Relaxed structures from a DFT study of these cases:
- the reaction O-H* + Mo(NtBu)2(NMe2)2 → O-Mo(NtBu)(NHtBu)(NMe2)2* (Mo(NtBu)2(NMe2)2 = bis(tert-butylimido)bis(dimethylamido)molybdenum) on amorphous Al2O3 with 7.2 OH per nm²
- the reaction O-H* + Mo(NtBu)2(NMe2)2 → O-Mo(NtBu)2(NMe2)* + HNMe2 (Mo(NtBu)2(NMe2)2 = bis(tert-butylimido)bis(dimethylamido)molybdenum) on amorphous Al2O3 with 7.2 OH per nm²
- bis(tert-butylimido)bis(dimethylamido)molybdenum adsorbed on amorphous Al2O3 with 7.2 OH per nm²

They can include metastable forms and reference structures, such as a clean host or a free molecule. Learned potentials proposed many of the starting structures, and made any amorphous part.

A slab (Al72C12H58MoN4O122), relaxed in r2SCAN+rVV10 with the first 104 atoms held:
269
Lattice="14.9465 0 0 -0.4733 14.8365 0 0 0 35" pbc="T T F"
H 10.179 3.767 6
H 2.469 11.185 6
H 1.038 0.044 6.198
H 8.275 7.462 6.198
H 3.041 3.541 6.731
H 10.277 10.959 6.731
O 0.355 0.411 6.761
O 10.582 3.503 6.828
O 7.592 7.829 6.761
O 2.872 10.921 6.828
H 12.92 3.476 7.071
H 5.21 10.894 7.071
O 3.419 3.941 7.52
O 10.655 11.36 7.52
H 5.532 0.909 7.611
H 12.769 8.327 7.611
O 12.959 4.206 7.703
H 6.51 6.627 7.696
O 5.249 11.624 7.703
H 13.746 14.045 7.696
O 0.908 3.279 7.923
O 9.609 5.759 7.856
O 8.144 10.697 7.923
O 1.899 13.177 7.856
O 2.869 1.349 8.008
O 5.553 1.782 8.013
O 10.106 8.767 8.008
O 12.79 9.2 8.013
O 9.796 0.95 8.106
Al 0.861 1.464 8.097
Al 9.611 2.621 8.104
O 7.967 3.343 8.13
Al 11.228 4.802 8.081
O 2.086 8.368 8.106
Al 8.097 8.882 8.097
Al 1.901 10.039 8.104
O 0.257 10.761 8.13
Al 3.518 12.22 8.081
O 6.422 5.827 8.281
O 13.659 13.245 8.281
Al 8.092 5.105 8.485
Al 0.382 12.523 8.485
Al 4.02 2.601 8.626
O 11.853 6.381 8.639
Al 11.257 10.019 8.626
O 4.143 13.8 8.639
O 14.058 1.818 8.656
O 6.348 9.236 8.656
Al 2.06 4.405 8.78
Al 10.14 7.227 8.85
Al 9.296 11.824 8.78
Al 2.43 14.646 8.85
Al 14.329 3.702 8.858
Al 6.62 11.12 8.858
O 3.364 5.818 9.201
O 10.6 13.236 9.201
Al 6.812 2.434 9.336
O 10.482 3.667 9.326
Al 14.048 9.853 9.336
O 2.772 11.086 9.326
Al 10.332 0.011 9.432
O 1.192 0.202 9.424
Al 2.622 7.429 9.432
O 8.428 7.62 9.424
O 5.396 3.583 9.509
O 0.506 5.039 9.528
Al 5.085 5.312 9.5
O 12.633 11.001 9.509
O 7.743 12.458 9.528
Al 12.322 12.73 9.5
O 2.82 3.28 9.972
O 10.057 10.698 9.972
Al 12.64 7.015 10.114
Al 4.93 14.433 10.114
O 6.635 0.832 10.174
Al 13.199 1.684 10.16
O 8.344 5.219 10.245
O 13.872 8.251 10.174
Al 5.489 9.102 10.16
O 0.634 12.638 10.245
O 11.574 0.961 10.329
O 3.864 8.38 10.329
O 13.266 3.426 10.36
O 5.556 10.844 10.36
O 3.74 0.205 10.503
O 10.977 7.623 10.503
O 8.234 2.634 10.619
O 0.524 10.052 10.619
Al 7.493 6.852 10.739
O 1.411 7.275 10.674
Al -0.216 14.27 10.739
O 8.648 14.694 10.674
Al 9.451 3.925 10.782
Al 1.741 11.344 10.782
O 5.783 6.028 10.955
O 13.02 13.446 10.955
O 13.334 5.786 11.122
O 5.624 13.205 11.122
Al 0.322 5.853 11.183
Al 7.559 13.271 11.183
O 14.385 0.993 11.252
O 6.675 8.411 11.252
Al 7.978 1.094 11.604
Al 0.268 8.512 11.604
Al 2.659 3.543 11.642
Al 9.871 10.965 11.646
Al 12.516 4.33 11.693
Al 4.824 11.735 11.741
O 3.011 11.896 11.95
O 10.712 4.443 11.956
Al 2.928 0.4 12.078
Al 11.048 0.913 12.086
Al 10.179 7.825 12.088
Al 3.359 8.368 12.092
O 1.118 4.371 12.184
O 8.631 6.911 12.187
O 8.343 11.794 12.209
O 0.897 14.353 12.201
O 3.991 4.345 12.499
O 11.227 11.757 12.49
O 9.549 1.703 12.565
O 2.813 2.087 12.574
O 0.136 6.92 12.617
O 1.846 9.129 12.566
O 10.035 9.514 12.594
O 7.386 14.345 12.616
O 6.608 1.699 12.735
O 12.37 2.024 12.681
Al 5.177 5.761 12.696
O 4.671 9.481 12.679
Al 12.411 13.17 12.682
O 13.892 9.119 12.785
Al 13.966 1.235 12.897
Al 6.251 8.671 12.91
O 3.733 6.946 13.077
O 10.944 14.331 13.07
O 11.398 7.212 13.17
O 3.637 14.565 13.179
O 6.641 4.756 13.31
O 13.889 12.19 13.31
O 12.712 4.494 13.502
O 6.244 7.069 13.536
O 13.45 14.48 13.521
O 5.031 11.957 13.557
Al 5.412 0.759 13.742
Al 7.825 6.252 13.669
Al 0.094 13.705 13.686
Al 6.628 3.093 13.818
Al 10.835 4.789 13.805
Al 12.664 8.22 13.785
Al 13.906 10.54 13.836
Al 3.213 12.373 13.813
Al 0.684 3.853 13.86
Al 7.877 11.295 13.905
O 14.521 2.484 13.984
O 6.804 9.907 14.014
Al 10.918 10.872 14.037
Al 3.679 3.453 14.05
Al 9.466 2.03 14.308
O 9.11 5.114 14.321
Al 0.335 6.899 14.319
Al 1.796 9.512 14.305
O 1.426 12.632 14.334
Al 7.551 14.288 14.32
O 5.041 2.429 14.493
Al 12.563 2.761 14.476
O 10.8 3.123 14.549
O 12.312 9.896 14.501
Al 4.862 10.267 14.534
O 3.088 10.652 14.527
H 8.674 4.21 14.643
H 1.033 11.717 14.636
O 8.058 2.907 14.792
O 2.06 3.151 14.785
O 0.113 5.215 14.797
O 8.634 7.421 14.817
O 0.385 10.38 14.813
O 9.301 10.591 14.8
O 1.263 0.068 14.891
O 9.491 0.323 14.876
O 4.032 5.096 14.888
Al 3.511 7.029 14.944
O 13.616 7.215 14.924
O 1.772 7.779 14.872
O 11.249 12.51 14.904
O 7.357 12.64 14.869
Al 10.726 14.388 14.944
O 5.92 14.695 14.891
Al 13.175 5.421 15.066
O 12.328 1.07 15.206
O 11.399 5.693 15.309
O 4.547 8.548 15.258
Al 5.476 12.944 15.442
O 3.654 13.243 15.392
Al 8.873 9.012 15.485
Al 1.461 1.663 15.603
Al 9.913 6.515 15.782
Al 2.082 13.949 15.821
O 13.122 3.787 15.934
H 4.068 5.082 15.863
H 11.334 12.435 15.87
H 12.823 0.902 16.016
O 10.438 8.292 16.113
O 5.337 11.198 16.055
H 4.563 8.71 16.237
H 13.916 3.385 16.349
O 2.908 0.887 16.41
H 3.739 1.257 16.708
O 3.441 6.651 16.703
H 11.133 8.63 16.676
O 10.756 14.034 16.7
O 0.256 2.182 16.753
O 7.765 9.107 16.812
H 2.773 10.721 16.952
H 2.563 6.54 17.069
H 7.434 8.237 17.058
H 0.999 12.357 17.16
H 7.923 13.02 17.232
O 1.364 13.24 17.227
H 7.418 14.719 17.231
H 5.612 0.486 17.299
O 9.178 6.011 17.257
H 2.357 9.031 17.299
H 10.383 14.682 17.298
N 5.824 13.342 17.355
H 0.272 1.79 17.627
H 9.267 5.111 17.564
C 2.871 9.92 17.689
C 7.215 13.727 17.659
H 7.391 10.105 17.844
H 3.918 14.119 17.809
N 4.277 9.622 17.927
C 4.964 14.404 17.877
Mo 5.393 11.316 18.099
H 9.651 10.494 18.365
H 2.358 10.229 18.614
H 3.844 7.755 18.748
N 7.035 10.692 18.677
H 7.376 13.796 18.742
H 9.31 12.136 18.927
H 5.197 14.615 18.925
C 4.431 8.644 18.997
H 5.476 8.341 19.078
C 9.355 11.09 19.231
H 8.415 8.503 19.345
H 2.096 12.552 19.43
N 4.682 11.923 19.568
H 2.878 14.094 19.713
C 8.005 10.602 19.775
H 4.108 9.03 19.974
H 10.123 10.983 20
C 8.122 9.129 20.189
C 2.632 13.138 20.174
H 7.173 8.767 20.587
C 3.885 12.415 20.674
H 7.45 12.487 20.681
H 8.882 9.03 20.967
H 2.78 10.567 20.972
C 7.571 11.441 20.962
H 1.97 13.33 21.021
H 5.122 14.19 20.951
H 6.621 11.078 21.353
C 3.462 11.21 21.528
C 4.714 13.372 21.544
H 4.329 10.621 21.83
H 8.321 11.376 21.752
H 5.535 12.857 22.038
H 4.065 13.798 22.311
H 2.951 11.566 22.425

A slab (Al72C10H51MoN3O122), relaxed in r2SCAN+rVV10 with the first 104 atoms held:
259
Lattice="14.9465 0 0 -0.4733 14.8365 0 0 0 35" pbc="T T F"
H 10.179 3.767 6
H 2.469 11.185 6
H 1.038 0.044 6.198
H 8.275 7.462 6.198
H 3.041 3.541 6.731
H 10.277 10.959 6.731
O 0.355 0.411 6.761
O 10.582 3.503 6.828
O 7.592 7.829 6.761
O 2.872 10.921 6.828
H 12.92 3.476 7.071
H 5.21 10.894 7.071
O 3.419 3.941 7.52
O 10.655 11.36 7.52
H 5.532 0.909 7.611
H 12.769 8.327 7.611
O 12.959 4.206 7.703
H 6.51 6.627 7.696
O 5.249 11.624 7.703
H 13.746 14.045 7.696
O 0.908 3.279 7.923
O 9.609 5.759 7.856
O 8.144 10.697 7.923
O 1.899 13.177 7.856
O 2.869 1.349 8.008
O 5.553 1.782 8.013
O 10.106 8.767 8.008
O 12.79 9.2 8.013
O 9.796 0.95 8.106
Al 0.861 1.464 8.097
Al 9.611 2.621 8.104
O 7.967 3.343 8.13
Al 11.228 4.802 8.081
O 2.086 8.368 8.106
Al 8.097 8.882 8.097
Al 1.901 10.039 8.104
O 0.257 10.761 8.13
Al 3.518 12.22 8.081
O 6.422 5.827 8.281
O 13.659 13.245 8.281
Al 8.092 5.105 8.485
Al 0.382 12.523 8.485
Al 4.02 2.601 8.626
O 11.853 6.381 8.639
Al 11.257 10.019 8.626
O 4.143 13.8 8.639
O 14.058 1.818 8.656
O 6.348 9.236 8.656
Al 2.06 4.405 8.78
Al 10.14 7.227 8.85
Al 9.296 11.824 8.78
Al 2.43 14.646 8.85
Al 14.329 3.702 8.858
Al 6.62 11.12 8.858
O 3.364 5.818 9.201
O 10.6 13.236 9.201
Al 6.812 2.434 9.336
O 10.482 3.667 9.326
Al 14.048 9.853 9.336
O 2.772 11.086 9.326
Al 10.332 0.011 9.432
O 1.192 0.202 9.424
Al 2.622 7.429 9.432
O 8.428 7.62 9.424
O 5.396 3.583 9.509
O 0.506 5.039 9.528
Al 5.085 5.312 9.5
O 12.633 11.001 9.509
O 7.743 12.458 9.528
Al 12.322 12.73 9.5
O 2.82 3.28 9.972
O 10.057 10.698 9.972
Al 12.64 7.015 10.114
Al 4.93 14.433 10.114
O 6.635 0.832 10.174
Al 13.199 1.684 10.16
O 8.344 5.219 10.245
O 13.872 8.251 10.174
Al 5.489 9.102 10.16
O 0.634 12.638 10.245
O 11.574 0.961 10.329
O 3.864 8.38 10.329
O 13.266 3.426 10.36
O 5.556 10.844 10.36
O 3.74 0.205 10.503
O 10.977 7.623 10.503
O 8.234 2.634 10.619
O 0.524 10.052 10.619
Al 7.493 6.852 10.739
O 1.411 7.275 10.674
Al -0.216 14.27 10.739
O 8.648 14.694 10.674
Al 9.451 3.925 10.782
Al 1.741 11.344 10.782
O 5.783 6.028 10.955
O 13.02 13.446 10.955
O 13.334 5.786 11.122
O 5.624 13.205 11.122
Al 0.322 5.853 11.183
Al 7.559 13.271 11.183
O 14.385 0.993 11.252
O 6.675 8.411 11.252
Al 7.978 1.094 11.604
Al 0.268 8.512 11.604
Al 2.664 3.562 11.645
Al 9.894 10.972 11.641
Al 12.511 4.325 11.702
Al 4.808 11.746 11.694
O 3.016 11.87 11.934
O 10.703 4.464 11.954
Al 2.939 0.425 12.088
Al 11.051 0.918 12.083
Al 10.176 7.829 12.088
Al 3.336 8.333 12.085
O 1.128 4.378 12.203
O 8.618 6.935 12.212
O 8.355 11.786 12.191
O 0.91 14.374 12.193
O 4.006 4.343 12.512
O 11.229 11.76 12.505
O 9.55 1.695 12.57
O 2.826 2.11 12.576
O 0.145 6.923 12.62
O 1.839 9.119 12.577
O 10.055 9.519 12.579
O 7.389 14.333 12.622
O 12.356 2.047 12.654
Al 5.186 5.749 12.688
O 4.647 9.455 12.676
Al 12.423 13.167 12.687
O 6.652 1.693 12.775
O 13.867 9.111 12.771
Al 13.954 1.244 12.896
Al 6.244 8.656 12.898
O 3.721 6.918 13.068
O 10.965 14.34 13.071
O 11.374 7.187 13.181
O 3.664 14.628 13.194
O 6.656 4.774 13.316
O 13.846 12.179 13.348
O 12.695 4.541 13.51
O 6.229 7.068 13.534
O 4.988 11.943 13.51
O 13.474 14.487 13.525
Al 7.819 6.29 13.711
Al 0.126 13.727 13.697
Al 5.428 0.801 13.793
Al 6.653 3.117 13.828
Al 10.84 4.871 13.81
Al 12.658 8.195 13.785
Al 13.872 10.52 13.842
Al 3.124 12.278 13.785
Al 0.694 3.82 13.891
Al 7.918 11.253 13.872
O 14.461 2.525 13.951
O 6.77 9.927 13.967
Al 10.898 10.838 14.039
Al 3.669 3.423 14.058
O 1.385 12.524 14.146
Al 9.488 2.058 14.31
Al 0.339 6.867 14.323
Al 1.768 9.464 14.32
Al 7.584 14.294 14.325
O 9.114 5.171 14.356
O 5.077 2.465 14.488
Al 12.562 2.797 14.452
O 10.802 3.176 14.532
O 12.286 9.86 14.507
Al 4.84 10.205 14.464
H 0.968 11.661 14.506
O 3.078 10.597 14.563
H 8.689 4.248 14.66
O 8.089 2.946 14.795
O 2.063 3.109 14.802
O 0.111 5.196 14.809
O 0.351 10.317 14.823
O 9.285 10.53 14.794
O 7.348 12.616 14.805
O 1.356 0.035 14.903
O 9.504 0.335 14.889
O 3.963 5.087 14.922
Al 3.503 6.97 14.938
O 13.626 7.211 14.921
O 8.557 7.465 14.928
O 1.784 7.742 14.89
O 11.153 12.494 14.922
Al 10.749 14.402 14.94
O 5.921 14.63 14.913
Al 13.165 5.429 15.096
Al 5.461 12.855 15.079
O 12.322 1.097 15.175
O 4.59 8.514 15.185
O 11.389 5.753 15.348
O 3.677 13.171 15.324
Al 8.761 9.052 15.661
Al 1.62 1.623 15.758
Al 2.319 14.185 15.833
O 13.111 3.79 15.943
H 4.011 5.016 15.892
Al 9.856 6.504 15.861
O 5.395 11.216 15.949
H 11.146 12.423 15.891
H 12.767 0.976 16.023
H 4.83 8.418 16.116
H 13.92 3.379 16.322
H 6.204 10.83 16.345
O 10.261 8.287 16.373
O 2.998 0.902 16.562
H 1.73 12.035 16.617
O 0.25 2.139 16.742
O 3.585 6.708 16.713
O 10.82 14.094 16.714
O 7.579 9.61 16.809
O 1.521 12.927 16.928
H 10.844 8.568 17.077
O 9.175 5.868 17.304
H 2.907 7.11 17.255
H 10.229 14.616 17.258
H 9.208 4.93 17.486
H 7.349 9.02 17.529
H 0.407 2.104 17.688
H 2.046 9.303 17.914
H 3.44 10.354 18.227
H 12.096 12.415 18.182
H 4.431 0.224 18.522
H 12.487 14.762 18.51
H 13.361 11.227 18.598
C 2.759 9.627 18.677
Mo 0.813 12.946 18.821
C 12.882 12.157 18.901
H 2.721 1.916 18.956
H 3.343 8.761 19.001
N 13.851 13.241 18.956
H 14.442 0.464 19.343
C 13.222 14.512 19.282
N 1.233 11.335 19.358
N 1.654 14.257 19.591
C 4.008 14.8 19.581
H 0.336 8.869 19.729
H 4.28 13.748 19.688
C 2.011 10.237 19.873
H 12.411 12.01 19.882
C 2.732 1.701 20.026
H 5.253 0.573 20.056
C 3.125 0.234 20.241
H 12.698 14.444 20.245
H 1.748 1.9 20.455
H 3.459 2.358 20.508
C 1.053 9.207 20.479
H 3.683 11.465 20.494
H 1.609 8.342 20.845
C 3.002 10.731 20.927
H 0.502 9.645 21.312
H 3.59 9.897 21.317
C 2.683 14.722 21.73
H 2.47 11.198 21.757
H 2.959 13.676 21.87
H 2.177 0.05 22.183
H 3.887 0.512 22.243

A slab (Al72H28O122), relaxed in r2SCAN+rVV10 with the first 104 atoms held:
222
Lattice="14.9465 0 0 -0.4733 14.8365 0 0 0 35" pbc="T T F"
H 10.179 3.767 6
H 2.469 11.185 6
H 1.038 0.044 6.198
H 8.275 7.462 6.198
H 3.041 3.541 6.731
H 10.277 10.959 6.731
O 0.355 0.411 6.761
O 10.582 3.503 6.828
O 7.592 7.829 6.761
O 2.872 10.921 6.828
H 12.92 3.476 7.071
H 5.21 10.894 7.071
O 3.419 3.941 7.52
O 10.655 11.36 7.52
H 5.532 0.909 7.611
H 12.769 8.327 7.611
O 12.959 4.206 7.703
H 6.51 6.627 7.696
O 5.249 11.624 7.703
H 13.746 14.045 7.696
O 0.908 3.279 7.923
O 9.609 5.759 7.856
O 8.144 10.697 7.923
O 1.899 13.177 7.856
O 2.869 1.349 8.008
O 5.553 1.782 8.013
O 10.106 8.767 8.008
O 12.79 9.2 8.013
O 9.796 0.95 8.106
Al 0.861 1.464 8.097
Al 9.611 2.621 8.104
O 7.967 3.343 8.13
Al 11.228 4.802 8.081
O 2.086 8.368 8.106
Al 8.097 8.882 8.097
Al 1.901 10.039 8.104
O 0.257 10.761 8.13
Al 3.518 12.22 8.081
O 6.422 5.827 8.281
O 13.659 13.245 8.281
Al 8.092 5.105 8.485
Al 0.382 12.523 8.485
Al 4.02 2.601 8.626
O 11.853 6.381 8.639
Al 11.257 10.019 8.626
O 4.143 13.8 8.639
O 14.058 1.818 8.656
O 6.348 9.236 8.656
Al 2.06 4.405 8.78
Al 10.14 7.227 8.85
Al 9.296 11.824 8.78
Al 2.43 14.646 8.85
Al 14.329 3.702 8.858
Al 6.62 11.12 8.858
O 3.364 5.818 9.201
O 10.6 13.236 9.201
Al 6.812 2.434 9.336
O 10.482 3.667 9.326
Al 14.048 9.853 9.336
O 2.772 11.086 9.326
Al 10.332 0.011 9.432
O 1.192 0.202 9.424
Al 2.622 7.429 9.432
O 8.428 7.62 9.424
O 5.396 3.583 9.509
O 0.506 5.039 9.528
Al 5.085 5.312 9.5
O 12.633 11.001 9.509
O 7.743 12.458 9.528
Al 12.322 12.73 9.5
O 2.82 3.28 9.972
O 10.057 10.698 9.972
Al 12.64 7.015 10.114
Al 4.93 14.433 10.114
O 6.635 0.832 10.174
Al 13.199 1.684 10.16
O 8.344 5.219 10.245
O 13.872 8.251 10.174
Al 5.489 9.102 10.16
O 0.634 12.638 10.245
O 11.574 0.961 10.329
O 3.864 8.38 10.329
O 13.266 3.426 10.36
O 5.556 10.844 10.36
O 3.74 0.205 10.503
O 10.977 7.623 10.503
O 8.234 2.634 10.619
O 0.524 10.052 10.619
Al 7.493 6.852 10.739
O 1.411 7.275 10.674
Al -0.216 14.27 10.739
O 8.648 14.694 10.674
Al 9.451 3.925 10.782
Al 1.741 11.344 10.782
O 5.783 6.028 10.955
O 13.02 13.446 10.955
O 13.334 5.786 11.122
O 5.624 13.205 11.122
Al 0.322 5.853 11.183
Al 7.559 13.271 11.183
O 14.385 0.993 11.252
O 6.675 8.411 11.252
Al 7.978 1.094 11.604
Al 0.268 8.512 11.604
Al 2.659 3.552 11.641
Al 9.895 10.974 11.643
Al 12.514 4.328 11.699
Al 4.798 11.745 11.696
O 10.711 4.457 11.951
O 2.993 11.884 11.953
Al 2.938 0.411 12.084
Al 11.054 0.919 12.087
Al 10.181 7.832 12.091
Al 3.338 8.341 12.082
O 1.12 4.372 12.186
O 8.624 6.935 12.204
O 8.361 11.793 12.206
O 0.907 14.352 12.216
O 3.997 4.346 12.497
O 11.238 11.751 12.504
O 9.552 1.695 12.572
O 2.816 2.096 12.57
O 0.155 6.919 12.624
O 1.841 9.126 12.567
O 4.647 9.478 12.644
O 10.052 9.522 12.582
O 7.38 14.34 12.622
O 12.37 2.042 12.669
Al 5.188 5.754 12.697
Al 12.415 13.164 12.684
O 6.631 1.706 12.755
O 13.883 9.113 12.771
Al 13.959 1.237 12.9
Al 6.238 8.663 12.896
O 3.741 6.937 13.075
O 10.96 14.336 13.066
O 11.396 7.197 13.167
O 3.671 14.611 13.174
O 6.645 4.772 13.324
O 13.876 12.187 13.322
O 12.71 4.521 13.509
O 6.248 7.077 13.544
O 4.982 11.965 13.507
O 13.462 14.481 13.527
Al 7.838 6.293 13.709
Al 0.099 13.698 13.707
Al 5.422 0.801 13.762
Al 6.652 3.113 13.83
Al 10.841 4.855 13.807
Al 12.671 8.202 13.785
Al 13.879 10.529 13.829
Al 3.117 12.289 13.806
Al 0.686 3.844 13.867
Al 7.922 11.25 13.892
O 14.511 2.49 13.98
Al 3.678 3.448 14.047
O 6.734 9.958 13.957
Al 10.891 10.825 14.046
Al 9.486 2.048 14.317
O 9.112 5.14 14.31
Al 0.358 6.879 14.331
Al 1.772 9.481 14.311
O 1.397 12.584 14.339
Al 7.582 14.294 14.325
Al 4.858 10.222 14.435
O 5.061 2.455 14.496
Al 12.559 2.789 14.467
O 10.801 3.167 14.538
O 12.298 9.866 14.492
O 3.096 10.592 14.54
H 8.694 4.247 14.642
H 0.973 11.664 14.665
O 8.072 2.905 14.8
O 2.063 3.129 14.776
O 0.116 5.202 14.802
O 0.371 10.366 14.788
O 9.279 10.508 14.809
O 7.315 12.617 14.804
O 9.504 0.322 14.884
O 3.994 5.089 14.896
O 13.64 7.216 14.918
O 8.619 7.449 14.908
O 1.808 7.763 14.877
O 11.163 12.484 14.91
Al 10.748 14.39 14.94
O 5.917 14.658 14.904
O 1.283 0.029 14.954
Al 3.53 7.001 14.957
Al 13.172 5.439 15.087
Al 5.44 12.898 15.056
O 12.319 1.094 15.178
O 4.639 8.547 15.198
O 11.395 5.757 15.324
O 3.666 13.197 15.341
Al 1.501 1.65 15.626
Al 8.752 9.022 15.709
O 13.115 3.797 15.938
H 4.091 5.04 15.864
Al 9.882 6.512 15.887
H 5.272 8.351 15.905
H 11.194 12.425 15.882
Al 2.133 13.936 15.865
O 5.346 11.268 15.964
H 12.701 0.963 16.056
H 13.917 3.405 16.344
O 2.998 0.893 16.357
O 10.252 8.276 16.452
H 4.592 11.267 16.567
O 3.599 6.618 16.683
O 10.847 14.074 16.695
O 0.289 2.178 16.76
O 7.5 9.366 16.817
H 6.995 10.181 16.778
H 3.711 1.242 16.89
O 9.21 5.77 17.274
H 3.376 7.267 17.348
H 10.628 8.484 17.308
O 1.61 13.109 17.272
H 10.332 14.6 17.306
H 9.386 4.852 17.472
H 0.391 2.007 17.696
H 0.76 13.244 17.685
